Relaxed structures: Fm-3m Cu(110) on Fm-3m Au(110)

4 cells of Cu(110) on 3 of Au(110), with [1-10] along [1-1-2]; the film is strained by −0.2% and −0.2% in the plane and +0.4% along its normal. The learned potential PET-MAD placed the film on the substrate, for up to three pairs of terminations. DFT then relaxed up to 6 Å on each side of the interface, with the rest of the substrate held and the rest of the film rigid, and the same atoms of each slab alone.

The interface (Au24Cu40), relaxed in r2SCAN+rVV10:
64
Lattice="2.9074 4.1116 0 -5.8147 4.1116 0 0 0 36" pbc="T T F"
Au -1.448 2.052 6.563
Au -4.355 6.164 6.563
Au -1.448 6.164 6.563
Au -5.81 4.108 7.822
Au -2.903 4.108 7.822
Au 0.004 4.108 7.822
Au -1.45 2.054 9.406
Au -4.357 6.166 9.406
Au -1.45 6.166 9.406
Au -5.813 4.112 10.82
Au -2.906 4.112 10.82
Au 0.001 4.112 10.82
Au 1.445 2.069 12.209
Au -1.43 2.058 12.305
Au -1.443 6.165 12.311
Au -2.893 4.096 13.682
Au 0.018 4.197 13.817
Au -2.913 8.201 13.758
Au -4.345 6.103 14.959
Au -1.51 2.237 15.213
Au -1.478 6.14 15.373
Au -3.089 4.152 16.596
Au 1.904 4.107 16.653
Cu 0.274 2.153 17.136
Au -0.637 4.47 17.887
Cu -1.972 2.286 18.117
Cu -3.311 6.243 18.191
Cu -4.881 4.236 18.35
Cu 1.628 4.293 19.388
Cu 0.204 2.244 19.522
Cu -2.691 4.271 19.49
Cu -1.22 6.361 19.53
Cu -1.958 2.227 20.734
Cu -0.509 4.292 20.727
Cu -3.42 6.361 20.721
Cu -4.883 4.3 20.778
Cu 0.215 2.247 22.007
Cu -2.687 4.296 21.991
Cu 1.662 4.297 21.971
Cu -1.235 6.35 22.009
Cu -1.963 2.239 23.273
Cu -4.875 4.3 23.277
Cu -0.509 4.297 23.266
Cu -3.418 6.357 23.267
Cu 0.216 2.243 24.541
Cu -2.691 4.299 24.541
Cu 1.67 4.299 24.541
Cu -1.237 6.355 24.541
Cu -1.964 2.244 25.781
Cu -4.871 4.299 25.781
Cu -0.51 4.299 25.781
Cu -3.417 6.355 25.781
Cu 0.218 2.246 27.021
Cu -2.689 4.302 27.021
Cu 1.672 4.302 27.021
Cu -1.236 6.358 27.021
Cu -1.964 2.244 28.318
Cu -4.871 4.3 28.318
Cu -0.51 4.3 28.318
Cu -3.418 6.356 28.318
Cu 0.215 2.243 29.459
Cu -2.692 4.299 29.459
Cu 1.669 4.299 29.459
Cu -1.238 6.355 29.459

The strained slab of Fm-3m Cu(110) alone (Cu40), relaxed in r2SCAN+rVV10:
40
Lattice="2.9074 4.1116 0 -5.8147 4.1116 0 0 0 25.6" pbc="T T F"
Cu -1.956 2.248 7.182
Cu -4.862 4.303 7.181
Cu -0.502 4.304 7.182
Cu -3.408 6.359 7.182
Cu 0.226 2.248 8.329
Cu -2.682 4.304 8.331
Cu 1.679 4.304 8.329
Cu -1.228 6.36 8.331
Cu -1.954 2.248 9.625
Cu -4.862 4.304 9.624
Cu -0.501 4.304 9.624
Cu -3.409 6.36 9.625
Cu 0.226 2.248 10.877
Cu -2.682 4.304 10.877
Cu 1.68 4.304 10.877
Cu -1.228 6.36 10.877
Cu -1.955 2.248 12.158
Cu -4.862 4.303 12.158
Cu -0.501 4.304 12.158
Cu -3.408 6.359 12.158
Cu 0.226 2.248 13.424
Cu -2.681 4.303 13.424
Cu 1.68 4.303 13.424
Cu -1.228 6.359 13.424
Cu -1.954 2.248 14.664
Cu -4.862 4.304 14.664
Cu -0.501 4.304 14.664
Cu -3.408 6.36 14.664
Cu 0.228 2.251 15.903
Cu -2.68 4.306 15.903
Cu 1.681 4.306 15.903
Cu -1.226 6.362 15.903
Cu -1.954 2.249 17.201
Cu -4.862 4.304 17.201
Cu -0.501 4.304 17.201
Cu -3.408 6.36 17.201
Cu 0.225 2.248 18.341
Cu -2.682 4.304 18.341
Cu 1.679 4.304 18.341
Cu -1.229 6.36 18.341
